Relaxed surfaces of Na3Si10Y8 (Cmmm)

Miller indices refer to the conventional cell with roughly a = 3.8 Å, b = 58.0 Å, c = 4.3 Å. A slab's termination, or an adsorbate's site, needn't be the most stable one. Unless it was free, the lattice is the bulk crystal's, which may come from another functional.

A (010) slab (3 Na, 10 Si and 8 Y atoms), relaxed in r2SCAN with the first 14 atoms held:
21
Lattice="3.8366 0 0 0 4.3381 0 0 0 41.6557" pbc="T T F"
Si 1.918 0 12.238
Y 0 2.169 12.824
Y 1.918 0 15.189
Si 0 2.169 15.864
Si 1.918 2.169 17.461
Y 0 0 18.138
Y 1.918 2.169 20.457
Si 0 0 21.136
Si 1.918 0 22.73
Y 0 2.169 23.409
Y 1.918 0 25.728
Si 0 2.169 26.405
Si 1.918 2.169 28.002
Y 0 0 28.677
Na 0 0 7.599
Na 1.918 2.169 9.827
Si 0 0 10.756
Y 1.918 2.169 31.06
Si 0 0 31.639
Si 1.918 0 33.107
Na 0 2.169 34.091

A (010) slab (6 Na, 20 Si and 16 Y atoms), relaxed in r2SCAN:
42
Lattice="3.8366 0 0 0 8.6763 0 0 0 43.8661" pbc="T T F"
Na 0 0 7.592
Na 1.918 2.228 9.782
Na 1.918 6.448 9.782
Si 0 0 10.721
Si 0 4.338 10.801
Si 1.918 0 12.211
Si 1.918 4.338 12.26
Y 0 2.152 12.811
Y 0 6.524 12.811
Y 1.918 0 15.171
Y 1.918 4.338 15.204
Si 0 2.171 15.86
Si 0 6.505 15.86
Si 1.918 2.167 17.459
Si 1.918 6.509 17.459
Y 0 0 18.135
Y 0 4.338 18.14
Y 1.918 2.168 20.455
Y 1.918 6.509 20.455
Si 0 0 21.135
Si 0 4.338 21.134
Si 1.918 0 22.732
Si 1.918 4.338 22.731
Y 0 2.17 23.411
Y 0 6.506 23.411
Y 1.918 0 25.726
Y 1.918 4.338 25.731
Si 0 2.171 26.407
Si 0 6.505 26.407
Si 1.918 2.167 28.006
Si 1.918 6.509 28.006
Y 0 0 28.662
Y 0 4.338 28.695
Y 1.918 2.186 31.055
Y 1.918 6.49 31.055
Si 0 0 31.606
Si 0 4.338 31.655
Si 1.918 0 33.065
Si 1.918 4.338 33.145
Na 0 2.11 34.084
Na 0 6.567 34.084
Na 1.918 4.338 36.274

A (171) slab (12 Na, 40 Si and 32 Y atoms), relaxed in r2SCAN with the first 34 atoms held:
84
Lattice="5.7913 0 0 -2.6867 30.2853 0 0 0 25.9747" pbc="T T F"
Na 0.354 1.13 11.095
Y 0 9.893 11.134
Si 1.271 14.702 11.303
Si 3.25 1.983 11.395
Y 4.52 6.634 11.509
Y 4.166 15.342 11.529
Si 1.625 7.27 11.733
Si -0.354 20.152 11.699
Y 2.896 12.08 11.904
Y 2.542 20.788 11.923
Si -1.979 25.439 12.037
Si 0 12.72 12.129
Y 1.271 17.529 12.299
Na 0.917 26.291 12.337
Si 4.166 18.168 12.524
Y -0.354 23.018 12.708
Si 2.542 23.571 12.903
Na -1.979 28.376 13.072
Si 1.979 2.896 13.24
Y 4.874 3.449 13.435
Si 0.354 8.299 13.619
Na 3.604 0.176 13.806
Y 3.25 8.938 13.844
Si 4.52 13.747 14.014
Si 0.708 1.029 14.106
Y 1.979 5.679 14.22
Y 1.625 14.387 14.239
Si 4.874 6.316 14.444
Si 2.896 19.197 14.41
Y 0.354 11.125 14.614
Y 0 19.834 14.634
Si 1.271 24.484 14.748
Si 3.25 11.766 14.84
Y -1.271 16.574 15.01
Na -0.014 0.224 7.611
Si 1.243 4.934 7.835
Y 4.155 5.432 8.045
Si -0.223 10.166 8.205
Na 2.823 2.225 8.339
Si -0.064 3.058 8.528
Y 2.649 10.818 8.5
Si 3.97 15.581 8.6
Y 1.281 7.611 8.848
Y 1.044 16.238 8.87
Si 4.176 8.318 8.962
Si 2.358 21.013 8.999
Y -0.327 12.985 9.241
Si 0.644 26.189 9.201
Si 2.568 13.724 9.345
Y -0.558 21.684 9.259
Na -2.249 27.049 9.256
Y 3.841 18.417 9.636
Si 0.948 19.165 9.734
Y 2.221 23.892 10.001
Na 0.522 29.187 10.041
Si -0.664 24.549 10.22
Si 4.521 3.846 10.512
Y 1.61 4.424 10.702
Si 2.907 9.245 10.933
Na -1.609 25.264 15.15
Si 1.614 17.223 15.211
Y 2.916 22.044 15.446
Si 0.006 22.616 15.631
Si 5.187 1.898 15.933
Na 1.255 27.556 15.936
Y 2.317 2.556 16.128
Si 3.574 7.297 16.41
Y 0.682 8.047 16.509
Si 1.953 12.743 16.799
Si 3.874 0.204 16.903
Y 5.081 4.779 16.882
Y -0.944 13.482 16.903
Si 2.166 5.441 17.141
Na -1.723 29.824 17.083
Si 0.347 18.151 17.177
Y 3.477 10.228 17.274
Y 3.241 18.861 17.299
Si 0.551 10.885 17.542
Y 1.874 15.651 17.644
Si -1.161 23.434 17.607
Si -1.045 16.304 17.937
Na 1.739 24.287 17.924
Y 0.384 21.055 18.097
Si 3.307 21.551 18.286

A (171) slab (12 Na, 40 Si and 32 Y atoms), relaxed in r2SCAN with the first 33 atoms held:
84
Lattice="5.7913 0 0 -2.6867 30.2853 0 0 0 25.9587" pbc="T T F"
Y 0.563 9.497 10.962
Y 0.209 18.205 10.981
Si 3.459 10.134 11.186
Si 1.48 23.015 11.151
Y -1.062 14.944 11.356
Y -1.416 23.652 11.375
Si -0.145 28.302 11.489
Si 1.834 15.584 11.581
Y 3.105 20.392 11.751
Na 2.751 29.155 11.79
Si 0.209 21.031 11.976
Y 1.48 25.882 12.161
Si -1.416 26.435 12.355
Na 2.542 0.955 12.524
Si 3.813 5.759 12.692
Y 0.917 6.313 12.887
Si 2.188 11.163 13.072
Na 5.437 3.039 13.258
Y -0.708 11.802 13.297
Si 0.563 16.611 13.466
Si 2.542 3.892 13.558
Y 3.813 8.543 13.672
Y 3.459 17.251 13.692
Si 0.917 9.179 13.897
Si -1.062 22.061 13.862
Y 2.188 13.989 14.067
Y 1.834 22.697 14.086
Si 3.105 27.348 14.2
Si -0.708 14.629 14.292
Y 0.563 19.438 14.462
Na 0.209 28.2 14.501
Si 3.459 20.077 14.687
Y -1.062 24.927 14.871
Na 4.754 6.901 7.249
Si 1.567 12.999 7.697
Y 4.423 13.639 7.964
Si 0.009 18.439 8.055
Si 1.606 7.744 8.183
Y 2.985 10.368 8.334
Y 2.874 19.094 8.336
Si 0.134 11.2 8.498
Si -1.603 23.892 8.456
Na -0.425 29.82 8.61
Y 1.505 15.847 8.695
Y 1.273 24.55 8.714
Si 2.462 29.136 8.689
Si -1.393 16.577 8.798
Y -0.12 21.281 9.086
Si 2.78 22.033 9.186
Y -1.76 26.78 9.464
Na 5.023 1.846 9.557
Si 1.165 27.433 9.663
Si 0.56 6.767 10.068
Y 3.448 7.339 10.344
Si 4.7 12.127 10.411
Na 2.112 4.096 10.485
Y 1.802 12.769 10.616
Si 4.995 4.839 10.677
Si 3.118 17.544 10.778
Si 1.817 25.5 15.085
Si 1.294 4.823 15.439
Na -2.599 30.233 15.421
Y 4.178 5.399 15.688
Na 3.015 2.01 15.87
Si -0.39 10.176 15.853
Y 2.504 10.919 15.958
Si 0.07 2.856 16.238
Y 1.126 7.666 16.344
Si 3.788 15.609 16.251
Y 0.892 16.346 16.353
Si 3.973 8.343 16.578
Si 2.181 21.017 16.638
Y -0.479 13.098 16.727
Y -0.717 21.732 16.748
Si 2.387 13.757 17
Y 3.707 18.515 17.111
Si 0.631 26.307 17.078
Na -2.252 27.101 17.279
Si 0.786 19.168 17.394
Y 2.195 23.912 17.54
Si -0.681 24.419 17.743
Si 4.525 3.694 18.046
Na 0.621 29.259 17.952
Y 1.626 4.045 18.203

A (110) slab (9 Na, 30 Si and 24 Y atoms), relaxed in r2SCAN:
63
Lattice="4.3381 0 0 0 28.6304 0 0 0 26.4878" pbc="T T F"
Na 2.169 3.394 6.901
Si 0 5.156 7.704
Y 0 8.026 7.831
Si 2.169 10.015 8.034
Y 2.169 13.127 8.334
Si 0 15.156 8.472
Y 0 18.296 8.791
Si 2.169 20.311 8.933
Na 0 28.413 9.116
Si 0 3.312 9.19
Y 2.169 23.411 9.187
Si 0 25.26 9.185
Y 2.169 5.419 9.632
Si 2.169 8.432 9.831
Y 0 10.631 10.05
Si 0 13.598 10.286
Y 2.169 15.805 10.481
Si 2.169 18.77 10.751
Y 0 20.997 10.935
Na 2.169 2.159 11.116
Si 0 23.972 11.174
Na 2.169 26.225 11.165
Si 0 4.421 11.398
Y 0 7.487 11.68
Si 2.169 9.738 11.929
Y 2.169 12.698 12.149
Si 0 14.951 12.381
Y 0 17.897 12.607
Si 2.169 20.177 12.841
Y 2.169 23.196 13.08
Si 0 25.241 13.231
Na 0 28.373 13.244
Si 0 2.875 13.257
Y 2.169 4.921 13.408
Si 2.169 7.939 13.647
Y 0 10.22 13.881
Si 0 13.165 14.107
Y 2.169 15.419 14.339
Si 2.169 18.378 14.559
Y 0 20.629 14.808
Si 0 23.695 15.09
Na 2.169 1.891 15.322
Si 0 4.144 15.313
Na 2.169 25.957 15.372
Y 0 7.119 15.552
Si 2.169 9.346 15.737
Y 2.169 12.311 16.007
Si 0 14.518 16.202
Y 0 17.486 16.437
Si 2.169 19.684 16.657
Y 2.169 22.698 16.856
Si 0 2.856 17.303
Y 2.169 4.705 17.301
Si 0 24.804 17.297
Na 0 28.334 17.372
Si 2.169 7.805 17.554
Y 0 9.82 17.696
Si 0 12.96 18.015
Y 2.169 14.99 18.154
Si 2.169 18.101 18.454
Y 0 20.09 18.656
Si 0 22.961 18.783
Na 2.169 24.723 19.587

A (061) slab (9 Na, 30 Si and 24 Y atoms), relaxed in r2SCAN with the first 23 atoms held:
63
Lattice="3.8366 0 0 -1.9183 31.391 0 0 0 26.9718" pbc="T T F"
Y 0 7.407 11.426
Na 0 1.799 11.598
Y 1.918 27.581 11.769
Y 1.918 21.846 11.998
Y 1.918 16.151 12.21
Y 1.918 10.457 12.42
Na 1.918 4.709 12.655
Si 1.918 30.355 12.889
Si 1.918 24.816 13.029
Si 1.918 19.119 13.241
Si 1.918 13.424 13.452
Si 0 29.014 13.5
Si 1.918 7.772 13.643
Si 0 23.362 13.691
Si 0 17.668 13.902
Si 0 11.971 14.114
Si 0 6.431 14.254
Na 1.918 0.686 14.488
Y 0 26.329 14.723
Y 0 20.636 14.934
Y 0 14.94 15.145
Y 0 9.205 15.374
Na 0 3.597 15.545
Na 1.918 31.058 7.538
Y 1.918 25.647 8.017
Y 1.918 20.055 8.268
Na 1.918 3.005 8.518
Y 1.918 14.397 8.484
Y 1.918 8.795 8.637
Si 1.918 28.385 8.792
Si 1.918 22.884 9.034
Si 1.918 17.243 9.24
Si 1.918 11.568 9.457
Si 0 27.116 9.564
Si 1.918 5.979 9.655
Si 0 21.543 9.796
Si 0 15.887 10.004
Si 0 4.678 10.141
Si 0 10.196 10.23
Na 0 30.231 10.434
Y 0 24.509 10.812
Y 0 18.863 11.009
Y 0 13.185 11.215
Y 1.918 29.31 15.725
Y 1.918 23.587 15.923
Y 1.918 17.92 16.133
Y 1.918 12.291 16.324
Na 1.918 6.571 16.837
Si 1.918 26.556 16.921
Si 0 0.631 17.049
Si 1.918 20.89 17.137
Si 1.918 15.244 17.347
Si 0 30.716 17.549
Si 1.918 9.678 17.572
Si 0 25.182 17.679
Si 0 19.532 17.901
Si 0 13.901 18.105
Si 0 8.418 18.355
Y 0 27.93 18.539
Na 1.918 2.205 18.571
Y 0 22.369 18.665
Y 0 16.729 18.88
Y 0 11.136 19.132

A (021) slab (9 Na, 30 Si and 24 Y atoms), relaxed in r2SCAN with the first 23 atoms held:
63
Lattice="3.8366 0 0 -1.9183 28.8936 0 0 0 27.9597" pbc="T T F"
Y 0 4.79 11.732
Y 1.918 17.873 11.939
Na 1.918 1.86 12.177
Si 1.918 14.909 12.389
Si 0 13.333 12.628
Na 0 26.383 12.841
Y 0 10.369 13.078
Y 1.918 23.452 13.286
Y 1.918 7.453 13.521
Si 1.918 20.447 13.742
Si 1.918 4.536 13.964
Si 0 18.868 13.982
Si 0 3.079 14.186
Y 0 15.906 14.432
Na 0 0 14.653
Y 1.918 12.988 14.875
Si 1.918 25.814 15.121
Si 1.918 10.025 15.325
Si 0 24.358 15.342
Si 0 8.446 15.564
Y 0 21.44 15.785
Y 0 5.442 16.021
Y 1.918 18.524 16.228
Na 1.918 1.42 7.769
Y 1.918 17.178 7.866
Si 1.918 14.213 8.171
Na 0 25.676 8.313
Si 0 12.804 8.374
Y 0 9.794 8.86
Y 1.918 22.633 9.097
Y 1.918 6.834 9.289
Si 1.918 19.691 9.389
Si 1.918 3.854 9.65
Si 0 18.196 9.734
Si 0 2.465 9.75
Y 0 15.284 10.211
Na 1.918 28.227 10.246
Y 1.918 12.345 10.633
Si 1.918 25.122 10.672
Si 1.918 9.384 11.025
Si 0 23.647 11.009
Si 0 7.791 11.258
Y 0 20.788 11.523
Na 1.918 2.527 16.593
Si 1.918 15.575 16.697
Si 0 13.997 16.93
Na 0 27.042 17.215
Y 0 11.027 17.311
Y 1.918 24.062 17.556
Y 1.918 8.095 17.746
Si 1.918 21.108 17.971
Si 1.918 5.21 18.286
Si 0 19.59 18.329
Si 0 3.774 18.702
Y 0 16.59 18.674
Y 1.918 13.597 19.093
Na 0 0.707 19.481
Si 1.918 10.606 19.579
Si 0 25.048 19.618
Si 1.918 26.398 19.61
Si 0 9.202 19.775
Y 0 22.041 19.885
Y 0 6.255 20.157
